Relaxed crystal structures

Ca3IrSi3 (Imm2), relaxed in r2SCAN:
{"group": "Imm2", "cell": {"a": 3.997, "b": 4.557, "c": 17.557}, "sites": [["Ca", "2a", 0, 0, 0], ["Ca", "2b", 0, 0.5, 0.6795], ["Ca", "2b", 0, 0.5, 0.3151], ["Ir", "2a", 0, 0, 0.5704], ["Si", "2a", 0, 0, 0.4381], ["Si", "2b", 0, 0.5, 0.1336], ["Si", "2b", 0, 0.5, 0.8577]]}

Ca3IrSi3 (Cm), no spin, relaxed in r2SCAN:
{"group": "Cm", "cell": {"a": 18.067, "b": 4.558, "c": 7.952, "beta": 102.7}, "sites": [["Ca", "2a", 0, 0, 0], ["Ca", "2a", 0.0029, 0, 0.501], ["Ca", "2a", 0.1805, 0, 0.3389], ["Ca", "2a", 0.1808, 0, 0.8413], ["Ca", "2a", 0.8196, 0, 0.6591], ["Ca", "2a", 0.8151, 0, 0.1581], ["Ir", "2a", 0.5715, 0, 0.2977], ["Ir", "2a", 0.5714, 0, 0.773], ["Si", "2a", 0.4397, 0, 0.219], ["Si", "2a", 0.4396, 0, 0.7204], ["Si", "2a", 0.6461, 0, 0.5728], ["Si", "2a", 0.6247, 0, 0.062], ["Si", "2a", 0.3599, 0, 0.4279], ["Si", "2a", 0.3587, 0, 0.9311]]}

Ca3Al4Si6 (P-3m1), relaxed in r2SCAN:
{"group": "P-3m1", "cell": {"a": 4.091, "c": 18.873}, "sites": [["Ca", "1a", 0, 0, 0], ["Ca", "2c", 0, 0, 0.3772], ["Al", "2d", "1/3", "2/3", 0.141], ["Al", "2d", "1/3", "2/3", 0.7625], ["Si", "2d", "1/3", "2/3", 0.2779], ["Si", "2d", "1/3", "2/3", 0.5184], ["Si", "2d", "1/3", "2/3", 0.8995]]}

Ca3Cu4Si4 (Immm), relaxed in r2SCAN:
{"group": "Immm", "cell": {"a": 4.094, "b": 4.136, "c": 23.497}, "sites": [["Ca", "2a", 0, 0, 0], ["Ca", "4j", 0.5, 0, 0.1498], ["Cu", "4i", 0, 0, 0.2495], ["Cu", "4j", 0.5, 0, 0.4021], ["Si", "4i", 0, 0, 0.45], ["Si", "4j", 0.5, 0, 0.3026]]}

Ca3Cu4Si4 (Immm), relaxed in r2SCAN:
{"group": "Immm", "cell": {"a": 13.623, "b": 6.619, "c": 4.199}, "sites": [["Ca", "2d", 0.5, 0, 0.5], ["Ca", "4e", 0.1289, 0, 0], ["Cu", "8n", 0.3297, 0.1884, 0], ["Si", "4f", 0.2203, 0.5, 0], ["Si", "4h", 0, 0.1787, 0.5]]}
